Relaxed point defects in V12Al3C8 (P63/mcm)

Each is one defect in a periodic cell, named by the atoms that it adds and removes. Nearby atoms may have rearranged, and its site needn't be the most stable one. Unless it was free, the lattice is the bulk crystal's, which may come from another functional.

One interstitial O atom (Al18C48OV72), relaxed in r2SCAN with the lattice free:
139
Lattice="-7.5642 -4.3672 0 7.5642 -4.3672 0 0 0 22.5955" pbc="T T T"
C -2.519 -1.456 -0.002
C 2.524 -1.456 -0.002
V -0.894 -7.182 1.227
V -3.416 -5.919 1.229
V 1.627 -5.92 1.227
V -5.77 -4.368 1.229
V -0.727 -4.368 1.227
V 4.317 -4.367 1.23
V -3.417 -2.815 1.23
V 1.628 -2.815 1.229
V -0.894 -1.554 1.23
C 0.842 -7.28 2.402
C -1.68 -5.822 2.402
C 3.363 -5.822 2.403
C -4.199 -4.367 2.403
C 0.844 -4.367 2.402
C 5.887 -4.368 2.403
C -1.68 -2.913 2.403
C 3.364 -2.913 2.403
C 0.842 -1.455 2.403
V -7.562 -4.367 3.441
V -2.519 -4.368 3.441
V 2.523 -4.367 3.441
V -2.519 -7.279 3.52
V 0.002 -5.823 3.52
V -5.041 -2.912 3.52
V 0.002 -2.912 3.52
V -2.519 -1.456 3.52
V 2.524 -1.456 3.52
Al -0.827 -7.299 5.642
Al -3.348 -5.804 5.642
Al 1.694 -5.803 5.642
Al -5.904 -4.368 5.642
Al -0.862 -4.368 5.642
Al 4.182 -4.367 5.642
Al -3.348 -2.932 5.642
Al 1.694 -2.931 5.642
Al -0.827 -1.436 5.642
V -2.519 -7.279 7.763
V 0.002 -5.823 7.764
V -7.562 -4.367 7.842
V -2.519 -4.368 7.842
V 2.523 -4.367 7.842
V -5.041 -2.912 7.763
V 0.002 -2.912 7.763
V -2.519 -1.456 7.763
V 2.524 -1.456 7.763
C 0.842 -7.28 8.881
C -1.68 -5.822 8.881
C 3.363 -5.822 8.881
C -4.199 -4.367 8.88
C 0.844 -4.367 8.881
C 5.887 -4.368 8.881
C -1.68 -2.913 8.881
C 3.364 -2.913 8.88
C 0.842 -1.455 8.88
V -0.894 -7.182 10.056
V -3.416 -5.919 10.054
V 1.627 -5.92 10.056
V -5.77 -4.368 10.054
V -0.727 -4.368 10.056
V 4.317 -4.367 10.053
V -3.417 -2.815 10.053
V 1.628 -2.815 10.054
V -0.894 -1.554 10.053
C -2.519 -7.278 11.286
C 0.002 -5.823 11.288
C -5.042 -2.912 11.286
C 0.002 -2.913 11.286
C -2.519 -1.456 11.285
C 2.524 -1.456 11.285
V 0.899 -7.182 12.522
V -1.623 -5.921 12.522
V 3.42 -5.92 12.518
V -4.312 -4.368 12.516
V 0.73 -4.368 12.522
V 5.774 -4.368 12.518
V -1.624 -2.815 12.518
V 3.419 -2.815 12.516
V 0.899 -1.552 12.516
C -0.834 -7.276 13.698
C -3.361 -5.823 13.691
C 1.678 -5.821 13.698
C -5.881 -4.369 13.691
C -0.838 -4.373 13.698
C 4.203 -4.369 13.685
C -3.357 -2.913 13.685
C 1.684 -2.911 13.691
C -0.839 -1.454 13.685
V -2.526 -4.364 14.726
V 2.53 -4.364 14.726
V 0.002 -0.008 14.726
V 0.002 -5.823 14.816
V -5.03 -2.916 14.806
V 0 -2.9 14.806
V 5.036 -2.92 14.806
V -2.519 -1.456 14.807
V 2.524 -1.456 14.822
Al 0.915 -7.438 16.939
Al -1.852 -5.807 16.939
O 0.002 -5.823 16.939
Al 3.364 -5.799 16.939
Al -4.178 -4.355 16.939
Al 5.906 -4.379 16.939
Al 0.944 -4.225 16.939
Al -1.7 -2.924 16.939
Al 3.364 -2.937 16.939
Al 0.821 -1.443 16.939
V 0.002 -5.823 19.063
V -5.03 -2.916 19.073
V 0 -2.9 19.073
V 5.036 -2.92 19.073
V -2.519 -1.456 19.072
V 2.524 -1.456 19.057
V -2.526 -4.364 19.152
V 2.53 -4.364 19.152
V 0.002 -0.008 19.152
C -0.834 -7.276 20.181
C -3.361 -5.823 20.188
C 1.678 -5.821 20.181
C -5.881 -4.369 20.188
C -0.838 -4.373 20.181
C 4.203 -4.369 20.194
C -3.357 -2.913 20.194
C 1.684 -2.911 20.188
C -0.839 -1.454 20.194
V 0.899 -7.182 21.356
V -1.623 -5.921 21.356
V 3.42 -5.92 21.361
V -4.312 -4.368 21.363
V 0.73 -4.368 21.356
V 5.774 -4.368 21.361
V -1.624 -2.815 21.361
V 3.419 -2.815 21.363
V 0.899 -1.552 21.363
C -2.519 -7.278 22.592
C 0.002 -5.823 22.59
C -5.042 -2.912 22.592
C 0.002 -2.913 22.592
